Relaxed surfaces of Mg8V5O16 (P1)

Miller indices refer to the conventional cell with roughly a = 6.0 Å, b = 6.1 Å, c = 10.3 Å, alpha = 73.8°, beta = 73.6°, gamma = 60.1°. A slab's termination, or an adsorbate's site, needn't be the most stable one. Unless it was free, the lattice is the bulk crystal's, which may come from another functional.

A (112) slab (32 Mg, 64 O and 20 V atoms), relaxed in r2SCAN+U with the first 30 atoms held:
116
Lattice="5.9606 0 0 -0.21 23.744 0 0 0 21.8805" pbc="T T F"
O 1.263 1.478 6.437
O 4.623 1.503 6.401
O 1.159 13.349 6.436
O 4.521 13.374 6.402
Mg 2.909 5.698 6.488
Mg 5.88 5.821 6.499
O 1.445 7.221 6.473
O 4.392 7.236 6.48
Mg -0.076 8.701 6.497
Mg 2.91 8.826 6.479
Mg -0.096 11.682 6.519
Mg 2.804 17.57 6.487
Mg 5.775 17.693 6.499
O 1.34 19.093 6.473
O 4.287 19.108 6.48
Mg -0.181 20.573 6.498
Mg 2.805 20.697 6.479
Mg -0.201 23.553 6.519
V 5.911 2.67 6.624
O 1.266 4.329 6.614
O 4.487 4.379 6.639
O 4.466 10.135 6.573
O 1.334 10.154 6.576
V 5.807 14.542 6.623
O 1.16 16.201 6.613
O 4.382 16.251 6.639
O 1.228 22.026 6.576
O 4.361 22.007 6.573
Mg 2.955 1.295 7.476
Mg 2.85 13.167 7.476
O 5.882 2.849 8.495
O -0.026 8.749 8.55
V 1.366 10.226 8.545
O 5.815 11.586 8.528
O 5.777 14.721 8.494
O -0.131 20.621 8.55
V 1.26 22.098 8.545
O 5.709 23.458 8.528
O 2.912 2.933 8.614
V 1.44 4.237 8.578
V 4.378 4.243 8.573
O 5.897 5.741 8.631
O 2.905 5.773 8.565
Mg 1.421 7.288 8.638
Mg 4.431 7.302 8.641
O 2.932 8.753 8.614
V 4.416 10.254 8.599
O 2.806 14.805 8.614
V 1.335 16.108 8.578
V 4.273 16.116 8.572
O 2.8 17.644 8.565
O 5.793 17.613 8.631
Mg 1.317 19.16 8.638
Mg 4.326 19.174 8.642
O 2.827 20.625 8.614
V 4.311 22.126 8.6
O 2.834 11.611 8.738
O 2.728 23.484 8.739
Mg 5.901 1.272 9.696
Mg 5.798 13.143 9.696
Mg 2.915 2.754 10.606
O 1.479 4.31 10.6
O 4.352 4.307 10.606
O 4.218 10.28 10.626
Mg 2.811 14.626 10.606
O 1.373 16.182 10.599
O 4.247 16.179 10.605
O 4.112 22.152 10.626
Mg 2.916 5.737 10.656
Mg 5.895 5.766 10.662
O 4.341 7.147 10.705
O 1.492 7.151 10.707
O 1.537 10.297 10.655
V 2.798 11.66 10.735
Mg 2.811 17.608 10.656
Mg 5.79 17.638 10.661
O 1.387 19.023 10.707
O 4.236 19.019 10.705
O 1.431 22.169 10.655
V 2.691 23.532 10.735
O 1.569 1.242 10.782
O 4.244 1.206 10.763
Mg 2.913 8.709 10.778
O 1.466 13.113 10.781
O 4.14 13.079 10.763
Mg 2.808 20.581 10.777
Mg 5.819 10.156 11.846
Mg 5.712 22.029 11.847
Mg 1.401 4.201 12.625
Mg 4.44 4.199 12.627
Mg 1.296 16.073 12.625
Mg 4.334 16.071 12.626
O 2.941 0.077 12.688
O 2.929 2.775 12.744
O 5.897 5.687 12.738
V 1.41 7.24 12.722
V 4.406 7.231 12.723
O 2.836 11.95 12.688
O 2.822 14.647 12.743
O 5.792 17.56 12.737
V 1.305 19.113 12.721
V 4.302 19.103 12.723
V 1.397 1.273 12.761
V 4.465 1.269 12.754
O 2.914 5.677 12.787
O 2.912 8.372 12.792
V 1.294 13.145 12.76
V 4.363 13.14 12.753
O 2.81 17.549 12.786
O 2.807 20.244 12.792
O 5.916 0.028 12.863
O -0.075 8.44 12.885
O 5.812 11.9 12.862
O -0.18 20.312 12.885
O 5.908 2.731 12.985
O 5.802 14.603 12.985

A (112) slab with H2O added as an adsorbate (2 H, 32 Mg, 65 O and 20 V atoms), relaxed in r2SCAN+U with the first 30 atoms held:
119
Lattice="5.9606 0 0 -0.21 23.744 0 0 0 21.8805" pbc="T T F"
O 1.263 1.478 6.437
O 4.623 1.503 6.401
O 1.159 13.349 6.436
O 4.521 13.374 6.402
Mg 2.909 5.698 6.488
Mg 5.88 5.821 6.499
O 1.445 7.221 6.473
O 4.392 7.236 6.48
Mg -0.076 8.701 6.497
Mg 2.91 8.826 6.479
Mg -0.096 11.682 6.519
Mg 2.804 17.57 6.487
Mg 5.775 17.693 6.499
O 1.34 19.093 6.473
O 4.287 19.108 6.48
Mg -0.181 20.573 6.498
Mg 2.805 20.697 6.479
Mg -0.201 23.553 6.519
V 5.911 2.67 6.624
O 1.266 4.329 6.614
O 4.487 4.379 6.639
O 4.466 10.135 6.573
O 1.334 10.154 6.576
V 5.807 14.542 6.623
O 1.16 16.201 6.613
O 4.382 16.251 6.639
O 1.228 22.026 6.576
O 4.361 22.007 6.573
Mg 2.955 1.295 7.476
Mg 2.85 13.167 7.476
O 5.883 2.848 8.494
O -0.028 8.751 8.55
V 1.363 10.225 8.543
O 5.813 11.586 8.529
O 5.777 14.721 8.494
O -0.131 20.62 8.549
V 1.261 22.098 8.546
O 5.708 23.458 8.529
O 2.913 2.934 8.613
V 1.442 4.237 8.578
V 4.38 4.245 8.575
O 5.899 5.742 8.631
O 2.907 5.773 8.565
Mg 1.421 7.287 8.647
Mg 4.43 7.301 8.641
O 2.931 8.755 8.612
V 4.413 10.253 8.598
O 2.806 14.805 8.614
V 1.335 16.108 8.577
V 4.273 16.116 8.572
O 2.8 17.644 8.565
O 5.792 17.612 8.631
Mg 1.317 19.16 8.639
Mg 4.326 19.174 8.642
O 2.828 20.624 8.614
V 4.312 22.127 8.6
O 2.833 11.613 8.74
O 2.729 23.483 8.738
Mg 5.904 1.272 9.696
Mg 5.796 13.143 9.694
Mg 2.917 2.756 10.606
O 1.481 4.309 10.6
O 4.354 4.308 10.604
O 4.21 10.278 10.624
Mg 2.809 14.625 10.605
O 1.373 16.18 10.6
O 4.246 16.177 10.606
O 4.114 22.15 10.625
Mg 2.915 5.739 10.657
Mg 5.907 5.773 10.663
O 1.496 7.154 10.717
O 4.346 7.15 10.701
O 1.533 10.3 10.655
V 2.796 11.658 10.733
Mg 2.81 17.608 10.657
Mg 5.79 17.638 10.662
O 1.387 19.021 10.707
O 4.236 19.017 10.705
O 1.433 22.167 10.655
V 2.694 23.533 10.735
O 1.572 1.24 10.781
O 4.246 1.206 10.763
Mg 2.898 8.701 10.784
O 1.464 13.113 10.781
O 4.138 13.077 10.764
Mg 2.808 20.582 10.778
Mg 5.812 10.156 11.829
Mg 5.715 22.028 11.846
Mg 1.401 4.196 12.626
Mg 4.442 4.199 12.625
Mg 1.294 16.073 12.625
Mg 4.333 16.07 12.625
O 2.942 0.076 12.687
O 2.928 2.775 12.743
O 5.896 5.687 12.735
V 4.416 7.228 12.708
O 2.833 11.946 12.694
O 2.821 14.644 12.743
O 5.791 17.557 12.738
V 1.304 19.112 12.722
V 4.301 19.102 12.723
V 1.4 1.272 12.761
V 4.469 1.268 12.754
O 2.925 5.678 12.78
V 1.432 7.206 12.784
O 2.933 8.381 12.803
V 1.292 13.144 12.759
V 4.36 13.138 12.753
O 2.809 17.546 12.787
O 2.807 20.242 12.793
O 5.917 0.027 12.862
O 5.877 8.464 12.902
O 5.809 11.894 12.867
O 5.78 20.311 12.885
O 5.908 2.729 12.984
O 5.8 14.599 12.987
H 0.604 8.274 14.652
O 1.303 7.658 14.961
H 2.094 8.214 14.993

A (112) slab with H2O added as an adsorbate (2 H, 32 Mg, 65 O and 20 V atoms), relaxed in r2SCAN+U with the first 30 atoms held:
119
Lattice="5.9606 0 0 -0.21 23.744 0 0 0 21.8805" pbc="T T F"
O 5.916 2.719 6.401
O 5.811 14.591 6.402
O 5.925 0.01 6.55
O 5.884 8.458 6.506
O 5.82 11.882 6.55
O 5.779 20.33 6.506
V 1.416 1.247 6.62
V 4.486 1.259 6.633
O 2.931 2.769 6.642
O 2.912 5.676 6.6
O 5.893 5.682 6.648
O 2.903 8.391 6.625
V 1.311 13.119 6.62
V 4.381 13.131 6.633
O 2.826 14.641 6.642
O 2.807 17.547 6.6
O 5.788 17.554 6.648
O 2.798 20.263 6.624
O 2.962 0.064 6.72
Mg 4.436 4.206 6.737
V 1.405 7.256 6.668
V 4.4 7.257 6.669
O 2.857 11.936 6.72
Mg 4.331 16.079 6.737
V 1.3 19.128 6.668
V 4.295 19.129 6.669
Mg 1.399 4.202 6.75
Mg 1.294 16.074 6.75
Mg 5.84 10.141 7.609
Mg 5.735 22.013 7.609
O 1.58 1.24 8.607
O 4.254 1.213 8.627
Mg 2.911 8.722 8.626
O 1.475 13.116 8.606
O 4.152 13.09 8.626
Mg 2.805 20.589 8.625
Mg 2.92 5.734 8.734
Mg 5.897 5.754 8.724
O 1.492 7.147 8.68
O 4.344 7.147 8.681
V 2.814 11.68 8.674
Mg 2.814 17.603 8.726
Mg 5.791 17.622 8.72
O 1.385 19.02 8.678
O 4.238 19.02 8.678
V 2.706 23.547 8.673
Mg 2.923 2.758 8.786
O 1.485 4.306 8.797
O 4.354 4.304 8.789
O 1.551 10.304 8.751
O 4.22 10.288 8.778
Mg 2.817 14.631 8.783
O 1.377 16.178 8.79
O 4.252 16.175 8.787
O 1.443 22.171 8.753
O 4.113 22.157 8.78
Mg 5.908 1.27 9.692
Mg 5.807 13.157 9.698
Mg 1.427 7.3 10.736
Mg 4.443 7.317 10.727
O 2.838 11.644 10.674
Mg 1.313 19.167 10.729
Mg 4.333 19.178 10.725
O 2.727 23.505 10.673
O 2.916 2.93 10.798
V 1.45 4.234 10.822
V 4.386 4.238 10.832
O 5.906 5.736 10.759
O 2.918 5.771 10.846
O -0.022 8.764 10.815
O 2.937 8.759 10.765
V 1.373 10.245 10.842
V 4.421 10.274 10.791
O 2.815 14.804 10.792
V 1.345 16.108 10.819
V 4.287 16.108 10.828
O 2.813 17.646 10.819
O 5.797 17.613 10.754
O -0.135 20.625 10.822
O 2.826 20.622 10.766
V 1.263 22.107 10.846
V 4.309 22.135 10.795
O 5.893 2.832 10.908
O 5.82 11.606 10.871
O 5.794 14.713 10.928
O 5.709 23.468 10.876
Mg 2.913 1.314 11.988
Mg 2.826 13.202 11.997
V 5.889 2.645 12.776
O 1.241 4.292 12.789
O 4.556 4.34 12.773
O 4.467 10.127 12.793
O 1.336 10.157 12.791
V 5.808 14.537 12.803
O 1.183 16.216 12.775
O 4.426 16.233 12.776
O 1.224 22.013 12.795
O 4.354 21.982 12.797
Mg 5.903 5.848 12.856
O 1.438 7.257 12.876
O 4.423 7.262 12.873
Mg -0.07 8.699 12.874
Mg 2.913 8.825 12.884
Mg 5.845 11.683 12.883
Mg 2.816 17.604 12.872
Mg 5.791 17.708 12.866
O 1.332 19.115 12.896
O 4.295 19.111 12.885
Mg 5.776 20.554 12.877
Mg 2.802 20.669 12.886
Mg 5.729 23.537 12.887
O 1.244 1.469 13.033
O 4.594 1.48 13.029
Mg 2.958 5.819 12.958
O 1.155 13.353 13.033
O 4.514 13.367 13.027
H 2.072 4.323 14.305
H 3.514 4.28 14.809
O 2.726 4.838 14.846

A (112) slab with H2O added as an adsorbate (2 H, 32 Mg, 65 O and 20 V atoms), relaxed in r2SCAN+U with the first 30 atoms held:
119
Lattice="5.9606 0 0 -0.21 23.744 0 0 0 21.8805" pbc="T T F"
O 5.916 2.719 6.401
O 5.811 14.591 6.402
O 5.925 0.01 6.55
O 5.884 8.458 6.506
O 5.82 11.882 6.55
O 5.779 20.33 6.506
V 1.416 1.247 6.62
V 4.486 1.259 6.633
O 2.931 2.769 6.642
O 2.912 5.676 6.6
O 5.893 5.682 6.648
O 2.903 8.391 6.625
V 1.311 13.119 6.62
V 4.381 13.131 6.633
O 2.826 14.641 6.642
O 2.807 17.547 6.6
O 5.788 17.554 6.648
O 2.798 20.263 6.624
O 2.962 0.064 6.72
Mg 4.436 4.206 6.737
V 1.405 7.256 6.668
V 4.4 7.257 6.669
O 2.857 11.936 6.72
Mg 4.331 16.079 6.737
V 1.3 19.128 6.668
V 4.295 19.129 6.669
Mg 1.399 4.202 6.75
Mg 1.294 16.074 6.75
Mg 5.84 10.141 7.609
Mg 5.735 22.013 7.609
O 1.579 1.241 8.606
O 4.257 1.215 8.626
Mg 2.916 8.722 8.632
O 1.471 13.113 8.612
O 4.155 13.083 8.635
Mg 2.806 20.595 8.623
Mg 2.918 5.729 8.725
Mg 5.895 5.747 8.717
O 1.489 7.146 8.676
O 4.343 7.144 8.678
V 2.816 11.68 8.685
Mg 2.815 17.609 8.724
Mg 5.792 17.628 8.717
O 1.386 19.024 8.676
O 4.239 19.024 8.677
V 2.708 23.55 8.674
Mg 2.922 2.755 8.778
O 1.482 4.302 8.786
O 4.356 4.299 8.782
O 1.551 10.31 8.762
O 4.231 10.289 8.807
Mg 2.817 14.633 8.78
O 1.379 16.183 8.786
O 4.253 16.18 8.782
O 1.445 22.175 8.752
O 4.115 22.159 8.779
Mg 5.911 1.275 9.696
Mg 5.81 13.132 9.725
O 5.901 5.729 10.749
Mg 1.413 7.285 10.723
Mg 4.436 7.3 10.723
O 2.836 11.639 10.693
O 5.801 17.623 10.747
Mg 1.315 19.176 10.725
Mg 4.335 19.189 10.721
O 2.731 23.512 10.674
O 2.918 2.922 10.786
V 1.447 4.224 10.811
V 4.391 4.224 10.82
O 2.915 5.761 10.814
O -0.031 8.749 10.834
O 2.926 8.738 10.764
V 4.417 10.27 10.829
O 2.818 14.819 10.781
V 1.346 16.119 10.81
V 4.291 16.119 10.822
O 2.814 17.655 10.814
O -0.131 20.632 10.82
O 2.828 20.629 10.765
V 1.266 22.116 10.845
V 4.312 22.142 10.794
O 5.898 2.829 10.923
V 1.371 10.23 10.863
O 5.818 11.598 10.944
O 5.798 14.721 10.917
O 5.714 23.472 10.874
Mg 2.929 1.325 11.997
Mg 2.838 13.232 11.978
V 5.909 2.652 12.798
O 1.287 4.324 12.768
O 4.531 4.338 12.771
O 4.422 10.043 12.822
O 1.345 10.103 12.803
V 5.822 14.562 12.794
O 1.182 16.228 12.769
O 4.429 16.26 12.766
O 1.228 22.02 12.794
O 4.357 21.991 12.797
Mg 2.92 5.701 12.867
Mg 5.892 5.813 12.861
O 1.431 7.212 12.891
O 4.396 7.204 12.881
Mg 2.889 8.729 12.877
Mg 5.881 8.653 12.886
Mg 2.82 17.619 12.866
Mg 5.794 17.724 12.86
O 1.335 19.124 12.893
O 4.297 19.124 12.882
Mg -0.182 20.565 12.876
Mg 2.806 20.679 12.885
Mg 5.735 23.546 12.886
O 1.257 1.469 13.033
O 4.616 1.481 13.027
Mg 0.011 11.686 12.991
O 1.185 13.381 13.034
O 4.509 13.439 13.032
H 4.498 10.831 14.328
O 5.077 11.404 14.906
H 4.565 12.212 15.033

A (112) slab with H2O added as an adsorbate (2 H, 32 Mg, 65 O and 20 V atoms), relaxed in r2SCAN+U with the first 30 atoms held:
119
Lattice="5.9606 0 0 -0.21 23.744 0 0 0 21.8805" pbc="T T F"
O 1.263 1.478 6.437
O 4.623 1.503 6.401
O 1.159 13.349 6.436
O 4.521 13.374 6.402
Mg 2.909 5.698 6.488
Mg 5.88 5.821 6.499
O 1.445 7.221 6.473
O 4.392 7.236 6.48
Mg -0.076 8.701 6.497
Mg 2.91 8.826 6.479
Mg -0.096 11.682 6.519
Mg 2.804 17.57 6.487
Mg 5.775 17.693 6.499
O 1.34 19.093 6.473
O 4.287 19.108 6.48
Mg -0.181 20.573 6.498
Mg 2.805 20.697 6.479
Mg -0.201 23.553 6.519
V 5.911 2.67 6.624
O 1.266 4.329 6.614
O 4.487 4.379 6.639
O 4.466 10.135 6.573
O 1.334 10.154 6.576
V 5.807 14.542 6.623
O 1.16 16.201 6.613
O 4.382 16.251 6.639
O 1.228 22.026 6.576
O 4.361 22.007 6.573
Mg 2.955 1.295 7.476
Mg 2.85 13.167 7.476
O 5.88 2.848 8.495
O -0.026 8.749 8.55
V 1.366 10.226 8.545
O 5.814 11.586 8.529
O 5.777 14.721 8.494
O -0.13 20.62 8.549
V 1.263 22.101 8.547
O 5.71 23.46 8.526
O 2.912 2.933 8.616
V 1.44 4.235 8.579
V 4.378 4.243 8.572
O 5.897 5.741 8.631
O 2.905 5.773 8.566
Mg 1.422 7.287 8.639
Mg 4.431 7.301 8.642
O 2.933 8.753 8.614
V 4.417 10.255 8.6
O 2.806 14.806 8.614
V 1.335 16.11 8.578
V 4.273 16.117 8.572
O 2.8 17.645 8.565
O 5.792 17.613 8.631
Mg 1.317 19.163 8.638
Mg 4.326 19.176 8.642
O 2.827 20.624 8.614
V 4.313 22.125 8.598
O 2.834 11.612 8.739
O 2.734 23.482 8.732
Mg 5.889 1.269 9.698
Mg 5.798 13.144 9.696
Mg 2.914 2.75 10.61
O 1.477 4.31 10.601
O 4.353 4.304 10.606
O 4.218 10.28 10.626
Mg 2.811 14.628 10.606
O 1.373 16.184 10.6
O 4.246 16.181 10.606
O 4.117 22.152 10.622
Mg 2.916 5.735 10.657
Mg 5.897 5.765 10.662
O 4.342 7.145 10.706
O 1.493 7.151 10.707
O 1.538 10.297 10.655
V 2.798 11.661 10.735
Mg 2.811 17.612 10.656
Mg 5.79 17.64 10.661
O 1.387 19.026 10.709
O 4.236 19.022 10.707
O 1.434 22.179 10.65
V 2.706 23.548 10.73
O 1.558 1.244 10.777
O 4.238 1.197 10.776
Mg 2.914 8.709 10.778
O 1.466 13.114 10.781
O 4.14 13.081 10.763
Mg 2.806 20.592 10.778
Mg 5.819 10.157 11.846
Mg 5.719 22.033 11.835
Mg 1.404 4.199 12.628
Mg 4.442 4.193 12.621
Mg 1.295 16.076 12.624
Mg 4.334 16.073 12.625
O 2.905 0.058 12.692
V 1.363 1.266 12.748
O 2.921 2.775 12.736
O 5.897 5.688 12.738
V 1.41 7.241 12.721
V 4.407 7.23 12.723
O 2.836 11.951 12.688
O 2.822 14.649 12.743
O 5.791 17.562 12.738
V 1.304 19.117 12.721
V 4.302 19.107 12.721
V 4.401 1.257 12.83
O 2.917 5.676 12.788
O 2.913 8.372 12.793
V 1.294 13.147 12.76
V 4.363 13.142 12.753
O 2.809 17.552 12.788
O 2.807 20.248 12.797
O 5.9 0.012 12.887
O -0.075 8.441 12.886
O 5.812 11.901 12.863
O 5.78 20.318 12.891
O 5.912 2.742 13.039
O 5.802 14.605 12.986
O 4.49 1.205 15.03
H 4.96 0.361 15.102
H 5.174 1.881 15.138

A (112) slab with H2O added as an adsorbate (2 H, 32 Mg, 65 O and 20 V atoms), relaxed in r2SCAN+U with the first 30 atoms held:
119
Lattice="5.9606 0 0 -0.21 23.744 0 0 0 21.8805" pbc="T T F"
O 5.916 2.719 6.401
O 5.811 14.591 6.402
O 5.925 0.01 6.55
O 5.884 8.458 6.506
O 5.82 11.882 6.55
O 5.779 20.33 6.506
V 1.416 1.247 6.62
V 4.486 1.259 6.633
O 2.931 2.769 6.642
O 2.912 5.676 6.6
O 5.893 5.682 6.648
O 2.903 8.391 6.625
V 1.311 13.119 6.62
V 4.381 13.131 6.633
O 2.826 14.641 6.642
O 2.807 17.547 6.6
O 5.788 17.554 6.648
O 2.798 20.263 6.624
O 2.962 0.064 6.72
Mg 4.436 4.206 6.737
V 1.405 7.256 6.668
V 4.4 7.257 6.669
O 2.857 11.936 6.72
Mg 4.331 16.079 6.737
V 1.3 19.128 6.668
V 4.295 19.129 6.669
Mg 1.399 4.202 6.75
Mg 1.294 16.074 6.75
Mg 5.84 10.141 7.609
Mg 5.735 22.013 7.609
O 1.585 1.244 8.604
O 4.258 1.224 8.62
Mg 2.915 8.711 8.621
O 1.472 13.115 8.617
O 4.162 13.092 8.641
Mg 2.792 20.603 8.618
Mg 2.923 5.726 8.722
Mg 5.901 5.747 8.716
O 1.495 7.138 8.673
O 4.348 7.137 8.674
O 1.561 10.295 8.742
V 2.822 11.67 8.673
Mg 2.801 17.609 8.738
Mg 5.782 17.628 8.731
O 1.37 19.024 8.678
O 4.228 19.021 8.678
O 1.433 22.172 8.747
V 2.707 23.558 8.667
Mg 2.926 2.762 8.779
O 1.486 4.298 8.786
O 4.361 4.296 8.783
O 4.222 10.273 8.764
Mg 2.807 14.619 8.803
O 1.369 16.181 8.802
O 4.249 16.169 8.824
O 4.099 22.167 8.766
Mg 5.91 1.303 9.685
Mg 5.817 13.184 9.759
O 5.909 5.727 10.748
Mg 1.433 7.28 10.723
Mg 4.45 7.294 10.717
O 2.869 11.607 10.659
Mg 1.278 19.21 10.712
Mg 4.302 19.214 10.724
O 2.711 23.534 10.663
O 2.926 2.928 10.787
V 1.455 4.231 10.815
V 4.398 4.231 10.821
O 2.925 5.761 10.813
O -0.007 8.727 10.805
O 2.948 8.727 10.751
V 1.395 10.215 10.833
V 4.444 10.238 10.774
O 5.848 11.562 10.847
O 2.831 14.811 10.837
V 1.327 16.117 10.84
V 4.275 16.109 10.831
O 5.752 17.626 10.783
O 2.794 17.677 10.82
O -0.161 20.66 10.808
O 2.801 20.655 10.756
V 1.243 22.144 10.824
V 4.292 22.174 10.78
O 5.905 2.841 10.925
O 5.695 23.499 10.854
O 5.804 14.737 11.04
Mg 2.929 1.339 12.004
Mg 3.062 13.129 11.977
V 5.913 2.676 12.802
O 1.295 4.333 12.772
O 4.539 4.351 12.772
O 1.351 10.097 12.78
O 4.479 10.066 12.77
O 1.138 16.281 12.773
O 1.199 22.063 12.779
O 4.328 22.053 12.779
Mg 2.931 5.721 12.869
Mg 5.906 5.824 12.863
O 1.451 7.218 12.889
O 4.412 7.215 12.878
Mg -0.061 8.652 12.863
Mg 2.927 8.775 12.874
Mg -0.095 11.596 12.873
O 4.204 16.462 12.869
Mg 2.698 17.769 12.869
Mg 5.747 17.791 12.895
O 1.272 19.19 12.888
O 4.248 19.207 12.877
Mg 5.738 20.626 12.864
Mg 2.777 20.758 12.876
Mg 5.723 23.587 12.87
O 1.257 1.487 13.034
O 4.616 1.506 13.028
O 1.388 13.196 13.041
O 4.705 13.222 12.999
V 0.195 14.41 12.965
H 4.447 15.862 13.624
O 5.522 15.091 14.63
H 4.923 14.415 14.968

A (112) slab (32 Mg, 64 O and 20 V atoms), relaxed in r2SCAN+U with the first 30 atoms held:
116
Lattice="5.9606 0 0 -0.21 23.744 0 0 0 21.8805" pbc="T T F"
O 5.916 2.719 6.401
O 5.811 14.591 6.402
O 5.925 0.01 6.55
O 5.884 8.458 6.506
O 5.82 11.882 6.55
O 5.779 20.33 6.506
V 1.416 1.247 6.62
V 4.486 1.259 6.633
O 2.931 2.769 6.642
O 2.912 5.676 6.6
O 5.893 5.682 6.648
O 2.903 8.391 6.625
V 1.311 13.119 6.62
V 4.381 13.131 6.633
O 2.826 14.641 6.642
O 2.807 17.547 6.6
O 5.788 17.554 6.648
O 2.798 20.263 6.624
O 2.962 0.064 6.72
Mg 4.436 4.206 6.737
V 1.405 7.256 6.668
V 4.4 7.257 6.669
O 2.857 11.936 6.72
Mg 4.331 16.079 6.737
V 1.3 19.128 6.668
V 4.295 19.129 6.669
Mg 1.399 4.202 6.75
Mg 1.294 16.074 6.75
Mg 5.84 10.141 7.609
Mg 5.735 22.013 7.609
O 1.58 1.242 8.607
O 4.257 1.216 8.628
Mg 2.91 8.721 8.625
O 1.473 13.115 8.607
O 4.151 13.087 8.629
Mg 2.805 20.592 8.625
Mg 2.919 5.732 8.727
Mg 5.896 5.752 8.72
O 1.491 7.149 8.678
O 4.343 7.148 8.679
V 2.813 11.679 8.676
Mg 2.814 17.604 8.728
Mg 5.792 17.623 8.721
O 1.386 19.02 8.678
O 4.239 19.02 8.678
V 2.708 23.55 8.676
Mg 2.922 2.758 8.783
O 1.483 4.306 8.79
O 4.357 4.303 8.787
O 1.55 10.304 8.754
O 4.22 10.286 8.782
Mg 2.816 14.631 8.784
O 1.377 16.177 8.79
O 4.252 16.174 8.787
O 1.445 22.174 8.754
O 4.114 22.158 8.781
Mg 5.911 1.28 9.7
Mg 5.806 13.153 9.701
Mg 1.419 7.298 10.729
Mg 4.439 7.31 10.724
O 2.836 11.64 10.677
Mg 1.314 19.17 10.729
Mg 4.335 19.182 10.725
O 2.731 23.512 10.677
O 2.92 2.932 10.792
V 1.45 4.235 10.819
V 4.392 4.236 10.828
O 5.902 5.741 10.754
O 2.918 5.774 10.82
O -0.027 8.756 10.823
O 2.933 8.753 10.768
V 1.371 10.241 10.848
V 4.417 10.268 10.796
O 2.816 14.803 10.792
V 1.345 16.107 10.82
V 4.287 16.107 10.828
O 2.814 17.646 10.82
O 5.797 17.613 10.754
O -0.132 20.628 10.823
O 2.828 20.625 10.768
V 1.267 22.113 10.847
V 4.312 22.14 10.796
O 5.899 2.839 10.928
O 5.818 11.601 10.876
O 5.795 14.71 10.93
O 5.713 23.472 10.876
Mg 2.931 1.331 11.998
Mg 2.825 13.202 11.998
V 5.913 2.663 12.803
O 1.287 4.342 12.775
O 4.531 4.362 12.775
O 1.332 10.145 12.796
O 4.462 10.115 12.798
V 5.806 14.535 12.804
O 1.184 16.216 12.775
O 4.429 16.232 12.775
O 1.228 22.017 12.796
O 4.357 21.988 12.798
Mg 2.922 5.735 12.871
Mg 5.897 5.837 12.865
O 1.438 7.244 12.896
O 4.401 7.24 12.885
Mg -0.077 8.687 12.877
Mg 2.91 8.802 12.886
Mg 5.84 11.676 12.886
Mg 2.817 17.607 12.872
Mg 5.793 17.71 12.866
O 1.333 19.116 12.895
O 4.297 19.112 12.886
Mg -0.182 20.559 12.877
Mg 2.805 20.674 12.886
Mg 5.738 23.549 12.886
O 1.259 1.476 13.034
O 4.62 1.494 13.028
O 1.153 13.349 13.033
O 4.512 13.364 13.028
